Relaxed structures from a DFT study of one Pt atom on free-standing monolayer 1H-MoS2 with one Mo vacancy

They can include metastable forms and reference structures, such as a clean host or a free molecule. Learned potentials proposed many of the starting structures, and made any amorphous part.

A slab (Mo26PtS54), relaxed in r2SCAN+rVV10:
81
Lattice="14.2758 8.2421 0 -14.2758 8.2421 0 0 0 17" pbc="T T F"
S -12.5 7.217 6.755
S 3.161 1.868 6.931
S -7.892 4.556 6.944
S -9.439 7.305 6.893
S -7.92 10.075 6.943
S 1.59 10.063 6.942
S -0.038 12.812 6.931
S 3.229 12.763 6.893
S -4.743 4.562 6.993
S -1.59 4.587 7.011
S 1.576 4.611 6.982
S 4.758 4.591 6.962
S 7.926 4.583 6.977
S -6.321 7.313 6.954
S -3.171 7.324 6.976
S -0.006 7.328 6.977
S 3.175 7.332 6.963
S 6.347 7.325 6.975
S 9.507 7.324 7.011
S -4.763 10.068 6.964
S -1.598 10.068 6.962
S 4.781 10.059 6.953
S 7.953 10.067 6.992
S -3.206 12.813 6.983
S -3.155 1.821 7.069
S 0.019 1.837 7.119
S -1.583 15.548 7.119
Mo -11.065 8.218 8.383
Mo 1.626 13.715 8.383
Mo -9.494 5.481 8.465
Mo -6.339 5.491 8.523
Mo 3.175 5.513 8.528
Mo 6.335 5.493 8.529
Mo -7.912 8.236 8.495
Mo -4.761 8.24 8.523
Mo 4.758 8.244 8.523
Mo -1.59 8.25 8.529
Mo 1.588 8.251 8.518
Mo -9.508 10.984 8.498
Mo -6.352 10.982 8.519
Mo -3.187 10.977 8.529
Mo 0.009 10.984 8.498
Mo 3.187 10.976 8.494
Mo 6.35 10.985 8.523
Mo -4.767 2.752 8.575
Mo -1.584 2.833 8.628
Mo 1.64 2.823 8.563
Mo -3.179 5.513 8.553
Mo -0.004 5.52 8.556
Mo 9.492 5.485 8.556
Mo 7.911 8.238 8.553
Mo 11.029 8.196 8.628
Mo -1.626 13.652 8.564
Pt -0.488 0.281 8.802
S -12.785 7.381 9.833
S -9.538 7.318 10.008
S -11.084 10.023 10.032
S 0.053 12.828 10.032
S 3.169 12.842 10.008
S -7.943 4.585 10.063
S -4.775 4.598 10.108
S 1.61 4.636 10.117
S 4.755 4.563 10.074
S -1.603 4.666 10.146
S -6.355 7.325 10.074
S 3.174 7.344 10.081
S 6.317 7.319 10.094
S 9.432 7.296 10.146
S -3.181 7.353 10.094
S 0.005 7.361 10.092
S -7.937 10.058 10.063
S -4.774 10.062 10.082
S -1.574 10.084 10.075
S 1.596 10.086 10.063
S 4.753 10.082 10.073
S 7.905 10.077 10.108
S -6.373 12.799 10.092
S -3.21 12.771 10.117
S -3.207 1.851 10.157
S 0.025 2.028 10.244
S -1.745 15.448 10.245

A slab (Mo26PtS54), relaxed in r2SCAN+rVV10:
81
Lattice="14.2758 8.2421 0 -14.2758 8.2421 0 0 0 17" pbc="T T F"
S -3.156 1.821 6.94
S 3.142 1.821 6.939
S -0.008 2.012 6.884
S -7.919 4.571 6.936
S -4.758 4.577 6.937
S -1.599 4.625 6.941
S 1.585 4.625 6.94
S 4.744 4.577 6.936
S 7.905 4.572 6.936
S 12.532 7.243 6.887
S -9.485 7.313 6.94
S -6.342 7.323 6.94
S -3.178 7.341 6.94
S 3.164 7.341 6.94
S 6.328 7.323 6.94
S 9.471 7.314 6.941
S -0.007 7.351 6.936
S -7.946 10.073 6.936
S -4.776 10.072 6.94
S -1.593 10.086 6.937
S 1.578 10.086 6.937
S 4.762 10.072 6.94
S 7.932 10.073 6.937
S -3.213 12.799 6.941
S 3.199 12.798 6.94
S -0.007 12.851 6.94
S 1.731 15.483 6.884
Mo -4.756 2.745 8.494
Mo 4.742 2.745 8.492
Mo -1.574 2.79 8.479
Mo 1.56 2.79 8.478
Mo -9.495 5.481 8.496
Mo -6.342 5.49 8.497
Mo -3.186 5.516 8.5
Mo -0.007 5.531 8.496
Mo 3.172 5.516 8.499
Mo 6.327 5.49 8.497
Mo 9.481 5.481 8.497
Mo -11.086 8.21 8.478
Mo -7.92 8.242 8.499
Mo -4.766 8.245 8.497
Mo 4.752 8.245 8.497
Mo 7.906 8.242 8.5
Mo 11.072 8.209 8.481
Mo -1.592 8.258 8.497
Mo 1.578 8.258 8.497
Mo -6.364 10.988 8.497
Mo -3.192 10.979 8.5
Mo -0.007 11.003 8.493
Mo 3.178 10.978 8.499
Mo 6.35 10.988 8.497
Mo -1.637 13.736 8.48
Mo 1.623 13.736 8.479
Pt 14.266 8.243 9.015
S -3.166 1.827 10.035
S 3.152 1.827 10.034
S -9.491 7.319 10.05
S -0.006 12.839 10.035
S -0.007 1.992 10.113
S -7.919 4.571 10.058
S -4.759 4.576 10.054
S -1.601 4.617 10.051
S 1.587 4.616 10.05
S 4.745 4.575 10.053
S 7.904 4.571 10.058
S 12.545 7.25 10.116
S -12.56 7.251 10.114
S -6.342 7.322 10.056
S -3.179 7.343 10.057
S 3.164 7.342 10.056
S 6.327 7.322 10.056
S 9.476 7.319 10.051
S -0.007 7.352 10.058
S -7.947 10.074 10.053
S -4.778 10.072 10.056
S -1.591 10.086 10.054
S 1.577 10.086 10.054
S 4.763 10.071 10.056
S 7.933 10.075 10.054
S -3.206 12.8 10.051
S 3.191 12.8 10.05

A slab (Mo26PtS54), relaxed in r2SCAN+rVV10:
81
Lattice="14.2758 8.2421 0 -14.2758 8.2421 0 0 0 17" pbc="T T F"
S -0.001 2.058 6.756
S -4.767 4.595 6.943
S 4.765 4.595 6.943
S -1.609 4.665 6.894
S 1.606 4.665 6.894
S -0.001 7.379 6.945
S -11.078 10.053 6.931
S 11.076 10.053 6.931
S -7.933 4.58 6.977
S 7.931 4.58 6.978
S -9.494 7.309 6.983
S -6.339 7.333 6.964
S 6.337 7.332 6.964
S 9.492 7.309 6.983
S -3.175 7.361 6.954
S 3.172 7.361 6.954
S -7.921 10.074 6.963
S -4.759 10.083 6.976
S -1.581 10.103 6.993
S 1.579 10.103 6.993
S 4.757 10.083 6.976
S 7.919 10.074 6.963
S -3.179 12.821 7.011
S 3.178 12.82 7.011
S -12.675 7.346 7.118
S 12.674 7.347 7.119
S -0.001 12.848 7.069
Mo -1.586 2.8 8.383
Mo 1.583 2.8 8.383
Mo -4.76 2.766 8.499
Mo 4.758 2.766 8.499
Mo -6.337 5.5 8.519
Mo -3.178 5.522 8.495
Mo -0.001 5.529 8.466
Mo 3.176 5.522 8.495
Mo 6.334 5.5 8.519
Mo -7.914 8.243 8.529
Mo -4.757 8.248 8.524
Mo 4.755 8.248 8.524
Mo 7.912 8.243 8.529
Mo -1.588 8.257 8.524
Mo 1.586 8.256 8.524
Mo -6.352 10.99 8.53
Mo 6.35 10.99 8.53
Mo -9.497 5.485 8.556
Mo 9.496 5.486 8.556
Mo -11.012 8.258 8.563
Mo 11.01 8.258 8.563
Mo -3.187 10.982 8.554
Mo -0.001 10.987 8.575
Mo 3.185 10.982 8.554
Mo -1.663 13.703 8.627
Mo 1.662 13.703 8.627
Pt 0 15.928 8.801
S -0.001 1.729 9.833
S -3.14 1.881 10.032
S 3.138 1.881 10.032
S -1.571 4.573 10.009
S 1.568 4.572 10.009
S -7.899 4.573 10.093
S -4.744 4.589 10.064
S 4.741 4.589 10.064
S 7.897 4.573 10.093
S -9.457 7.326 10.117
S -6.329 7.326 10.082
S -3.168 7.326 10.075
S -0.001 7.32 10.064
S 3.166 7.325 10.075
S 6.327 7.326 10.082
S 9.455 7.326 10.117
S -7.948 10.086 10.075
S -4.779 10.061 10.095
S -1.596 10.058 10.108
S 1.594 10.058 10.108
S 4.777 10.061 10.095
S 7.945 10.086 10.075
S -3.241 12.771 10.146
S 3.239 12.77 10.146
S -12.507 7.256 10.244
S 12.506 7.257 10.244
S -0.001 12.79 10.157

A slab (Mo26PtS54), relaxed in r2SCAN+rVV10:
81
Lattice="14.2758 8.2421 0 -14.2758 8.2421 0 0 0 17" pbc="T T F"
S -12.508 7.256 6.756
S 12.505 7.257 6.756
S -0.001 12.79 6.843
S -7.899 4.573 6.907
S -4.743 4.589 6.936
S 4.741 4.589 6.936
S 7.897 4.573 6.907
S -9.458 7.326 6.883
S -6.33 7.326 6.917
S -3.168 7.325 6.925
S -0.001 7.32 6.936
S 3.166 7.325 6.925
S 6.328 7.326 6.918
S 9.455 7.326 6.883
S -7.948 10.086 6.925
S -4.78 10.061 6.904
S -1.596 10.058 6.891
S 1.594 10.058 6.891
S 4.778 10.06 6.905
S 7.946 10.086 6.925
S -3.241 12.77 6.854
S 3.239 12.77 6.853
S -3.139 1.882 6.969
S 3.137 1.881 6.968
S -1.571 4.572 6.991
S 1.568 4.572 6.991
S -0.002 1.728 7.167
Pt -0.001 15.927 8.199
Mo -9.497 5.485 8.443
Mo 9.495 5.485 8.443
Mo -11.012 8.258 8.437
Mo 11.01 8.259 8.437
Mo -3.187 10.982 8.446
Mo -0.001 10.988 8.425
Mo 3.185 10.982 8.446
Mo -1.664 13.703 8.373
Mo 1.663 13.703 8.373
Mo -4.76 2.766 8.501
Mo 4.757 2.766 8.501
Mo -6.336 5.5 8.48
Mo -3.178 5.522 8.504
Mo -0.001 5.529 8.534
Mo 3.176 5.522 8.504
Mo 6.334 5.5 8.48
Mo -7.914 8.243 8.47
Mo -4.757 8.248 8.476
Mo 4.755 8.248 8.476
Mo 7.913 8.243 8.471
Mo -1.588 8.257 8.476
Mo 1.586 8.257 8.476
Mo -6.352 10.99 8.47
Mo 6.35 10.99 8.47
Mo -1.585 2.8 8.617
Mo 1.583 2.799 8.617
S -12.674 7.345 9.882
S 12.673 7.346 9.882
S -0.001 12.849 9.93
S -7.933 4.58 10.022
S 7.931 4.58 10.022
S -9.494 7.308 10.017
S -6.339 7.333 10.035
S 6.337 7.333 10.035
S 9.493 7.308 10.017
S -3.175 7.361 10.045
S 3.172 7.361 10.045
S -7.922 10.074 10.037
S -4.759 10.083 10.023
S -1.581 10.104 10.006
S 1.579 10.104 10.006
S 4.757 10.083 10.023
S 7.919 10.074 10.037
S -3.18 12.82 9.988
S 3.178 12.819 9.989
S -4.767 4.596 10.057
S 4.765 4.596 10.056
S -1.609 4.666 10.106
S 1.607 4.665 10.106
S -0.001 7.38 10.055
S -11.078 10.053 10.069
S 11.076 10.053 10.069
S -0.001 2.057 10.245
